Relaxed structures: Fm-3m BaTe(100) on Pca21 ZrO2(100)

1 cell of BaTe(100) on 1 of ZrO2(100), with [01-1] along [010]; the film is strained by +2.4% and +2.0% in the plane and −0.4% along its normal. The learned potential PET-MAD placed the film on the substrate, for up to three pairs of terminations. DFT then relaxed up to 6 Å on each side of the interface, with the rest of the substrate held and the rest of the film rigid, and the same atoms of each slab alone.

The interface (6 Ba, 28 O, 6 Te and 14 Zr atoms), relaxed in r2SCAN+rVV10:
54
Lattice="5.0641 0 0 0 5.0854 0 0 0 51.2" pbc="T T F"
O 0.026 3.837 6.684
O 2.509 1.144 6.867
Zr 1.216 2.555 7.634
Zr 3.831 5.036 7.79
O 2.74 3.485 8.489
O 0.097 1.267 8.745
O 0.111 3.8 9.282
O 2.765 0.863 9.612
Zr 3.851 2.543 10.231
Zr 1.19 5.065 10.518
O 2.205 3.311 11.114
O 4.886 1.264 11.532
O 4.88 3.803 11.853
O 2.175 0.709 12.324
Zr 1.179 2.551 12.861
Zr 3.885 0.008 13.185
O 2.889 3.252 13.721
O 0.195 1.272 14.248
O 0.195 3.814 14.433
O 2.889 0.709 14.96
Zr 3.885 2.551 15.496
Zr 1.179 0.008 15.821
O 2.175 3.252 16.357
O 4.869 1.272 16.884
O 4.869 3.814 17.069
O 2.175 0.709 17.596
Zr 1.179 2.551 18.132
Zr 3.885 0.008 18.457
O 2.889 3.252 18.993
O 0.172 1.264 19.441
O 0.174 3.832 19.84
O 2.857 0.767 20.231
Zr 3.856 2.511 20.777
Zr 1.214 0.026 21.148
O 2.311 3.414 21.703
O 0.068 1.482 21.976
O 5.01 4.064 22.799
O 2.477 0.904 22.965
Zr 1.284 2.545 23.429
Zr 3.847 0.029 24.099
O 2.498 3.592 24.598
O 0.104 1.533 24.692
Ba 1.303 2.506 27.041
Te 3.835 5.039 27.18
Te 1.305 2.514 30.583
Ba 3.838 5.057 30.609
Ba 1.306 2.517 34.083
Te 3.838 5.06 34.083
Te 1.306 2.517 37.579
Ba 3.838 5.06 37.579
Ba 1.314 2.523 41.085
Te 3.84 5.065 41.063
Te 1.31 2.521 44.542
Ba 3.845 5.062 44.463

The strained slab of Fm-3m BaTe(100) alone (6 Ba and 6 Te atoms), relaxed in r2SCAN+rVV10:
12
Lattice="5.0641 0 0 0 5.0854 0 0 0 30.72" pbc="T T F"
Te 3.849 0.001 6.648
Ba 1.321 2.542 6.724
Te 1.315 2.544 10.127
Ba 3.85 5.083 10.109
Ba 1.315 2.539 13.613
Te 3.847 5.081 13.613
Te 1.315 2.539 17.11
Ba 3.847 5.081 17.11
Te 3.848 0.001 20.594
Ba 1.322 2.545 20.616
Ba 3.853 5.083 23.993
Te 1.319 2.542 24.072
